Relaxed structures: amorphous Sn52Ga23In19Zr6 oxide

A learned potential made each cell by melting and quenching, and DFT then relaxed it at 0 K.

A cell of the glass, with its volume free (Ga9In7O66Sn19Zr2), relaxed in r2SCAN+rVV10:
103
Lattice="10.9912 0 0 0 10.9912 0 0 0 10.9912" pbc="T T T"
O 5.666 8.529 0.083
O 6.357 0.45 0.229
Sn 10.676 3.06 0.24
O 1.835 6.602 0.491
O 9.895 7.725 0.472
O 9.581 10.439 0.517
Ga 3.369 5.534 0.698
In 2.596 8.546 0.651
Sn 10.915 5.967 0.871
In 8.287 1.023 1.074
O 9.21 4.677 1.051
O 6.5 4.88 1.077
Sn 6.454 6.961 1.153
Ga 5.711 9.989 1.262
O 3.757 10.09 1.307
O 0.928 4.123 1.442
O 4.164 1.857 1.576
O 4.414 6.88 1.644
O 10.059 2.051 1.829
O 7.236 2.491 2.095
O 3.557 4.4 2.069
In 9.248 9.14 2.135
O 7.11 8.855 2.155
Ga 3.247 0.345 2.526
O 1.648 1.31 2.507
Sn 7.793 4.424 2.622
Sn 2.166 3.277 2.808
O 10.848 6.444 2.839
O 7.499 6.47 2.811
O 0.275 9.803 2.772
O 5.58 0.098 2.901
O 2.352 8.204 2.9
O 8.826 0.078 3.023
Sn 5.532 2.247 3.119
Sn 10.719 0.747 3.169
Ga 3.811 7.221 3.389
O 6.064 4.074 3.708
Sn 0.599 8.175 3.892
O 5.172 8.346 3.963
O 9.318 8.201 4.123
O 3.659 2.72 4.206
O 0.691 3.388 4.16
O 9.006 4.253 4.167
Sn 7.29 7.943 4.193
O 3.362 0.028 4.393
Sn 10.66 5.19 4.581
O 3.632 5.932 4.65
Sn 5.219 10.222 4.717
O 5.849 1.489 5.042
O 1.086 6.571 4.968
O 0.122 0.978 5.148
In 5.305 4.961 5.385
O 6.962 9.571 5.379
O 6.747 6.518 5.471
O 0.552 8.905 5.802
Sn 3.816 1.558 5.894
Ga 0.592 2.646 6.041
O 0.896 4.511 6.311
O 9.694 6.151 6.275
O 6.96 4.044 6.431
Sn 2.426 6.027 6.381
O 9.288 9.881 6.433
Ga 10.986 10.581 6.386
Ga 6.664 2.269 6.606
Ga 9.853 8.064 6.628
O 4.7 10.789 6.632
O 2.131 1.892 6.912
O 3.728 4.582 6.864
O 3.142 7.804 6.947
Sn 7.697 5.87 7.13
O 7.641 1.008 7.428
O 4.947 2.414 7.367
O 10.315 2.87 7.418
Zr 7.51 9.857 7.441
O 8.113 7.841 7.478
O 2.328 10.163 7.934
O 5.795 5.823 8.022
O 0.136 0.309 8.069
In 10.72 4.922 8.085
O 1.44 6.22 8.188
Ga 4.16 9.896 8.245
O 10.71 8.237 8.339
O 5.779 8.975 8.268
Sn 1.786 8.227 8.437
In 9.386 1.377 8.583
Sn 4.564 4.104 8.629
O 8.664 4.956 8.592
Zr 1.984 1.056 8.869
O 8.68 10.264 9.077
Sn 5.349 7.317 9.366
O 3.913 0.301 9.537
O 3.525 8.305 9.587
O 3.333 2.795 9.655
O 6.026 3.172 9.765
O 4.219 5.593 10.044
Sn 10.124 9.222 10.03
O 0.712 1.715 10.206
O 10.958 4.768 10.156
O 7.088 6.626 10.242
O 1.15 9.257 10.262
O 8.876 2.427 10.354
In 7.686 4.474 10.364
Sn 4.87 1.715 10.611

A cell of the glass, with its volume free (Ga8In6O63Sn19Zr2), relaxed in r2SCAN+rVV10:
98
Lattice="10.6651 0 0 0 10.6651 0 0 0 10.6651" pbc="T T T"
Sn 9.796 1.23 0.038
Sn 0.377 4.588 0.071
Sn 6.256 0.82 0.151
O 8.146 8.323 0.35
In 2.982 2.995 0.403
Sn 1.846 7.683 0.356
Ga 3.156 10.391 0.74
Sn 7.823 4.061 0.796
O 9.366 5.447 0.752
O 0.359 0.156 0.985
Ga 9.617 7.325 1.026
O 6.5 2.616 1.261
O 1.563 5.92 1.285
O 3.491 8.372 1.317
O 4.652 0.601 1.395
O 9.226 2.703 1.358
O 7.397 0.019 1.674
O 1.205 3.549 1.692
O 0.473 8.265 1.773
O 6.835 5.125 2.133
Ga 7.611 8.867 2.122
O 3.598 3.046 2.533
O 2.508 10.59 2.489
O 4.204 5.681 2.643
O 8.611 7.403 2.682
Ga 4.373 7.543 2.673
Sn 0.532 10.053 2.778
Sn 5.465 3.811 2.855
O 5.973 8.442 2.962
Zr 2.302 4.964 3.095
In 10.318 3.011 3.217
O 9.241 9.828 3.282
Sn 3.953 0.984 3.428
In 7.494 0.786 3.622
O 9.65 4.97 3.69
O 0.3 1.146 3.778
O 5.694 1.966 3.764
In 7.828 5.957 3.909
O 8.554 2.376 4.315
O 1.615 6.505 4.368
O 3.852 8.064 4.439
O 1.251 3.78 4.491
O 6.527 4.334 4.619
O 1.176 9.501 4.72
O 2.655 1.358 4.93
O 3.729 4.48 4.869
O 7.393 9.781 4.93
O 4.804 10.592 5.018
Sn 5.685 8.763 5.113
Ga 9.174 9.242 5.071
O 6.484 6.93 5.323
In 0.024 5.533 5.433
Ga 0.865 0.614 5.479
Sn 2.136 8 5.658
Sn 2.738 3.068 5.907
Sn 7.789 3.205 5.932
O 9.706 7.696 5.866
In 5.206 5.473 6.019
O 9.798 0.048 6.077
O 8.889 4.905 6.323
O 7.091 1.332 6.672
O 4.385 2.475 6.931
O 3.553 7.321 6.947
Sn 5.169 0.636 7.024
O 1.509 4.165 7.05
O 1.319 1.61 7.125
O 0.985 6.643 7.082
O 5.719 9.276 7.145
O 6.649 4.265 7.257
O 9.258 2.546 7.36
O 1.177 9.156 7.426
Sn 8.772 0.621 7.732
O 4.19 4.877 7.739
O 3.544 10.366 7.787
Sn 10.212 7.948 7.918
Ga 0.228 3.159 8.052
O 8.544 9.325 8.071
Ga 8.431 5.079 8.202
Sn 2.436 5.664 8.166
O 8.503 6.896 8.458
Sn 1.752 0.159 8.604
Zr 4.218 8.486 8.635
Sn 5.431 3.588 8.755
O 10.207 4.812 8.787
O 5.691 7.168 8.918
O 10.438 0.268 8.974
O 5.557 1.579 9.028
Sn 7.234 8.32 9.223
O 2.981 7.005 9.493
O 7.386 4.224 9.558
O 8.06 1.026 9.742
O 2.064 4.402 9.683
O 0.218 2.671 9.878
O 0.098 7.487 9.927
O 5.794 9.663 9.89
O 2.489 9.385 9.953
O 2.645 1.179 10.187
O 4.679 3.961 10.513

A cell of the glass, with its volume free (Ga8In8O64Sn18Zr2), relaxed in r2SCAN+rVV10:
100
Lattice="10.8141 0 0 0 10.8141 0 0 0 10.8141" pbc="T T T"
O 2.866 8.514 0.062
Ga 9.105 0.126 0.296
Sn 4.676 2.208 0.43
Sn 7.707 3.29 0.406
Sn 2.008 3.713 0.904
O 6.61 4.889 0.921
O 7.786 7.302 0.92
Sn 1.941 6.983 1.045
O 8.802 1.738 1.141
O 9.153 4.522 1.156
Ga 4.815 5.454 1.223
Sn 3.573 10.023 1.151
O 0.844 5.302 1.54
O 9.373 9.623 1.524
O 3.981 3.774 1.597
Sn 7.268 9.028 1.652
O 5.203 8.922 1.762
O 6.354 2.442 1.872
O 1.887 10.728 2.003
O 3.578 6.588 2.196
O 4.173 0.913 2.328
O 1.212 2.777 2.545
In 7.805 5.903 2.497
O 1.011 7.867 2.594
In 0.16 9.803 2.815
In 10.379 4.153 3.019
O 7.248 10.535 3.027
Sn 8.047 1.589 3.061
O 5.711 5.645 3.094
O 9.89 0.905 3.547
Zr 2.439 1.46 3.487
O 8.213 3.566 3.527
Sn 4.859 7.516 3.481
O 6.933 7.939 3.453
O 9.512 6.037 3.573
In 5.759 3.628 3.793
O 3.907 9.219 3.921
In 5.282 0.048 3.97
O 3.857 2.988 4.24
Sn 0.315 7.008 4.382
O 0.896 5.042 4.452
O 10.101 8.748 4.456
O 1.276 10.642 4.537
O 6.619 1.715 4.62
In 8.11 9.142 4.856
O 2.156 7.645 5.134
O 3.624 0.598 5.278
O 1.529 2.347 5.255
Ga 2.659 9.548 5.312
Sn 10.677 1.12 5.414
O 9.934 3.013 5.396
O 6.696 4.654 5.513
O 4.723 6.941 5.525
O 6.314 9.956 5.604
Ga 8.264 3.71 5.876
O 8.129 7.309 5.858
O 8.955 0.038 6
Sn 3.322 2.7 6.179
Sn 0.442 4.425 6.341
Ga 2.984 6.504 6.362
O 2.641 4.65 6.524
Sn 6.384 6.393 6.51
Sn 6.622 0.817 6.641
O 0.303 6.538 6.567
O 5.196 2.445 6.865
O 9.202 4.94 6.891
O 7.668 2.481 7.223
O 2.676 9.382 7.165
O 0.287 0.792 7.346
Sn 9.312 6.899 7.507
O 5.277 5.249 7.809
O 2.775 1.792 7.897
O 5.187 0.022 8.037
O 0.614 3.462 8.033
O 10.392 8.685 8.042
Sn 9.571 10.489 7.951
Ga 3.353 0.044 8.091
O 7.189 7.242 8.141
O 2.948 6.905 8.205
O 7.631 10.702 8.235
Sn 6.125 3.424 8.374
Sn 1.706 8.478 8.924
Zr 1.076 1.867 9.13
Ga 3.961 5.585 9.25
O 7.647 4.237 9.415
O 9.226 6.384 9.412
O 1.991 10.473 9.367
Ga 6.255 0.066 9.57
O 10.125 0.572 9.694
O 4.617 3.686 9.703
O 6.485 1.953 9.992
In 7.141 6.308 10.009
O 0.742 7.248 10.22
In 10.499 5.247 10.428
O 0.405 3.295 10.528
O 5.069 6.488 10.452
O 4.653 0.229 10.626
O 2.657 5.355 10.616
O 2.654 2.055 10.756
O 7.409 10.144 10.796

A cell of the glass, with its volume free (Ga8In6O65Sn19Zr3), relaxed in r2SCAN+rVV10:
101
Lattice="10.8055 0 0 0 10.8055 0 0 0 10.8055" pbc="T T T"
O 3.394 9.02 0.077
Sn 6.834 1.782 0.301
O 4.687 1.177 0.358
O 2.457 5.255 0.452
O 8.353 5.644 0.526
Sn 0.946 10.803 0.519
Zr 3.925 7.013 0.578
In 4.204 3.752 0.722
O 6.478 10.043 0.672
O 9.222 8.67 0.979
O 10.771 3.791 1.104
O 5.163 5.555 1.211
Sn 4.484 10.233 1.373
O 8.351 1.122 1.476
Ga 8.097 10.055 1.631
Sn 1.02 5.629 1.702
Ga 8.921 6.995 1.666
O 6.083 2.954 1.76
In 7.003 4.926 1.985
O 2.463 10.664 1.988
O 4.816 8.358 2.1
O 10.711 0.308 2.174
O 2.543 7.079 2.249
Sn 9.927 2.272 2.456
O 3.37 3.415 2.637
O 10.472 6.818 2.651
O 8.754 3.878 2.85
O 7.619 6.816 2.933
O 5.152 0.388 3.031
O 7.72 9.694 3.37
O 0.869 2.232 3.505
Zr 4.973 2.451 3.473
O 1.126 4.936 3.56
Sn 3.796 7.886 3.712
Sn 1.605 0.305 3.807
O 6.217 4.308 3.832
Ga 2.176 3.424 4.199
O 9.13 1.69 4.31
O 3.023 1.548 4.587
Sn 10.678 6.21 4.553
Sn 7.574 8.027 4.551
O 2.804 9.368 4.625
O 3.944 6.193 4.746
O 5.607 8.665 4.694
Sn 6.298 10.635 4.725
O 6.448 1.807 4.782
In 8.051 3.393 4.754
O 0.229 10.417 5.103
O 4.289 3.431 5.229
O 9.452 7.695 5.273
Sn 5.544 5.035 5.544
O 1.271 7.209 5.597
O 9.73 4.864 5.661
O 6.991 6.479 5.694
O 1.843 4.313 5.891
O 7.904 10.138 5.894
Sn 9.477 0.75 6.012
O 4.764 0.028 6.08
Ga 4.114 1.833 6.252
O 7.119 4.033 6.437
Ga 3.596 9.463 6.413
Sn 2.757 6.112 6.487
O 0.132 2.225 6.622
In 0.212 8.837 6.588
O 3.926 7.751 7.104
Sn 0.182 4.164 7.162
O 4.463 5.22 7.218
In 8.272 6.396 7.379
O 2.069 9.583 7.535
O 2.876 1.628 7.606
O 8.48 1.804 7.568
O 5.412 2.208 7.605
O 10.255 10.601 7.649
O 6.786 8.001 7.907
O 1.463 5.693 7.986
O 9.986 7.566 7.987
Sn 7.064 3.251 8.303
O 9.363 4.804 8.279
In 0.958 1.387 8.385
Sn 5.311 6.667 8.449
O 6.826 5.349 8.64
O 4.593 10.321 8.839
Ga 8.943 0.509 8.967
O 0.637 3.558 9.137
Sn 4.237 1.616 9.158
Ga 2.797 9.63 9.253
O 7.094 0.697 9.438
Ga 2.254 4.778 9.419
Zr 6.456 9.43 9.356
O 3.637 6.235 9.471
O 8.558 9.478 9.463
O 3.19 3.231 9.824
O 2.283 0.567 9.912
O 5.75 3.065 9.936
Sn 10.032 8.149 9.886
O 10.418 0.973 10.079
O 8.288 3.026 10.085
O 5.599 7.769 10.19
O 0.897 9.13 10.204
Sn 9.729 4.432 10.261
O 10.74 6.339 10.695

A cell of the glass, with its volume free (Ga9In7O66Sn19Zr2), relaxed in r2SCAN+rVV10:
103
Lattice="10.9723 0 0 0 10.9723 0 0 0 10.9723" pbc="T T T"
Sn 7.897 3.765 0.044
O 8.075 7.589 0.323
O 6.368 2.489 0.386
Sn 2.553 6.299 0.441
O 2.102 8.278 0.376
O 10.821 0.254 0.515
O 2.761 4.218 0.526
Sn 6.254 6.649 0.453
O 4.373 7.328 0.546
O 5.441 10.247 0.624
O 9.438 2.42 0.736
Sn 4.445 3.113 0.919
Sn 9.797 6.415 0.893
O 10.453 8.476 0.93
O 5.428 4.927 1.201
O 0.691 5.781 1.32
O 8.342 5.022 1.476
O 4.434 1.341 2.09
Sn 10.655 1.529 2.08
Sn 6.044 0.123 2.286
In 1.75 4.352 2.492
O 1.422 2.316 2.562
O 3.064 6.168 2.567
O 6.258 6.905 2.639
Sn 9.518 9.042 2.586
O 7.585 9.554 2.553
O 9.206 7.028 2.739
O 3.872 3.701 2.9
O 7.366 1.389 2.961
Ga 4.93 5.307 3.041
O 10.249 10.843 3.171
Ga 7.861 6.01 3.57
O 5.186 9.769 3.583
O 9.751 2.278 3.717
O 6.593 4.525 3.709
Ga 6.495 8.476 3.686
In 3.346 1.863 3.793
Sn 7.877 3.048 3.933
O 2.363 8.63 4.167
O 10.488 8.575 4.283
O 8.993 4.728 4.441
O 1.108 5.295 4.361
Sn 2.565 6.713 4.484
O 2.192 0.273 4.616
Ga 9.418 0.676 4.788
O 4.422 5.967 4.77
O 7.583 7.509 4.861
In 3.791 10.109 5.241
O 5.058 1.215 5.27
Sn 0.915 9.66 5.252
O 8.339 10.183 5.338
O 2.934 3.029 5.482
O 7.999 1.888 5.617
Ga 9.114 8.334 5.648
Sn 10.596 4.936 5.68
O 10.943 0.435 5.949
O 10.578 3.037 6.238
O 5.398 9.415 6.205
O 9.989 6.726 6.253
In 6.744 0.168 6.379
In 1.402 1.993 6.498
O 2.728 6.63 6.544
Ga 4.372 5.573 6.638
O 5.95 4.342 6.734
O 2.233 9.328 6.744
Sn 4.596 2.591 6.802
O 10.456 9.03 6.765
O 3.2 1.13 7.35
In 8.739 2.774 7.379
O 8.748 4.826 7.487
O 5.524 6.848 7.462
O 0.586 5.167 7.561
O 3.642 4.194 7.742
Ga 10.434 10.514 7.742
O 6.148 1.675 7.82
Ga 2.121 7.748 7.92
Sn 7.04 5.677 7.975
O 9.244 0.884 8.059
Sn 5.269 8.814 8.084
O 7.056 9.852 8.122
Sn 10.184 6.461 8.334
O 8.317 7.349 8.36
Ga 1.986 4.393 8.626
O 1.438 2.614 8.738
O 0.55 7.91 8.943
O 0.882 10.922 8.872
O 3.546 8.255 8.951
O 4.521 10.51 9.148
Sn 2.657 0.981 9.27
O 8.386 2.701 9.447
O 2.294 5.978 9.463
O 9.74 9.768 9.512
Sn 7.924 8.946 9.727
In 5.95 0.932 9.842
O 6.796 5.225 9.934
O 6.059 8.167 9.883
Zr 9.384 0.957 10.133
O 9.829 5.549 10.081
O 4.098 2.082 10.154
Zr 0.681 9.488 10.512
O 7.732 10.934 10.601
Sn 3.927 9.212 10.792
O 2.452 10.662 10.823

A cell of the glass, with its volume free (Ga8In8O66Sn19Zr2), relaxed in r2SCAN+rVV10:
103
Lattice="10.8511 0 0 0 10.8511 0 0 0 10.8511" pbc="T T T"
O 3.984 3.792 0.327
In 2.371 8.983 0.28
Sn 5.302 6.605 0.406
O 0.451 3.991 0.451
O 6.54 4.963 0.484
O 1.042 7.388 0.541
O 10.175 1.213 0.591
In 8.17 0.27 0.704
In 4.819 10.838 0.862
O 9.173 6.409 0.977
In 2.319 4.757 1.179
Sn 5.848 3.215 1.292
O 3.625 6.4 1.623
In 10.296 8.157 1.572
Sn 9.749 4.633 1.715
O 8.628 9.302 1.694
O 7.563 2.05 1.832
O 0.794 9.827 1.797
O 3.564 9.342 2.085
Ga 0.197 1.041 2.166
O 6.043 7.091 2.274
O 6.417 10.297 2.296
O 4.629 1.433 2.578
O 10.427 2.925 2.749
O 1.859 1.021 2.927
O 2.271 3.778 3.017
O 8.145 4.399 3.016
O 5.333 3.967 3.059
O 0.083 5.483 3.112
Zr 7.425 8.583 3.076
Sn 4.095 7.608 3.209
O 9.702 0.59 3.434
Sn 1.988 9.885 3.467
Sn 8.603 2.408 3.598
O 10.064 8.215 3.74
Sn 6.491 5.377 3.848
O 2.163 7.859 3.899
Sn 5.566 0.185 3.967
Zr 3.229 2.321 3.998
O 5.467 8.834 4.14
Ga 0.641 3.799 4.168
O 7.429 6.999 4.487
O 7.162 1.421 4.555
O 4.585 6.268 4.639
O 3.495 10.649 4.579
Sn 0.205 6.755 4.699
O 8.043 9.591 4.8
Ga 9.831 10.156 4.785
O 1.44 2.377 5.203
O 9.64 3.281 5.22
O 0.811 9.997 5.176
O 1.388 5.217 5.273
O 4.699 1.578 5.477
O 3.766 3.771 5.467
O 6.975 4.5 5.602
Ga 3.183 5.463 5.632
In 6.685 8.251 6.026
O 5.998 10.369 5.966
O 9.57 6.044 6.079
Ga 7.597 0.617 6.217
O 9.474 0.437 6.401
In 5.545 3.274 6.389
O 0.695 7.48 6.513
Sn 4.119 10.738 6.564
Sn 8.736 4.297 6.746
O 3.397 8.824 6.799
Sn 1.437 9.244 7.035
In 0.845 2.317 7.126
O 7.3 2.27 7.158
O 2.234 0.304 7.413
O 3.403 5.806 7.427
Ga 9.83 7.37 7.453
O 8.157 8.123 7.533
O 5.652 8.335 7.885
O 10.236 3.552 8.045
O 10.561 9.258 7.95
O 7.417 10.697 8.011
O 7.739 5.076 8.276
O 4.672 0.617 8.364
O 5.264 3.263 8.441
Sn 9.485 0.001 8.475
Sn 3.931 7.503 8.458
O 2.439 2.769 8.631
O 0.226 1.203 8.871
O 1.991 8.14 8.937
Sn 6.455 1.555 8.951
Ga 2.944 1.044 9.077
O 10.062 6.505 9.103
Sn 3.716 4.3 9.165
Sn 7.159 8.948 9.167
O 4.868 5.944 9.42
O 8.436 1.565 9.601
Ga 0.936 6.678 9.678
O 2.215 5.419 9.923
Sn 10.196 2.716 10.016
O 8.938 9.657 9.987
Sn 8.211 5.709 10.075
O 7.052 7.347 10.353
O 4.289 8.274 10.421
O 6.407 10.344 10.415
O 2.951 0.112 10.636
O 5.646 1.801 10.773
O 8.818 3.933 10.844
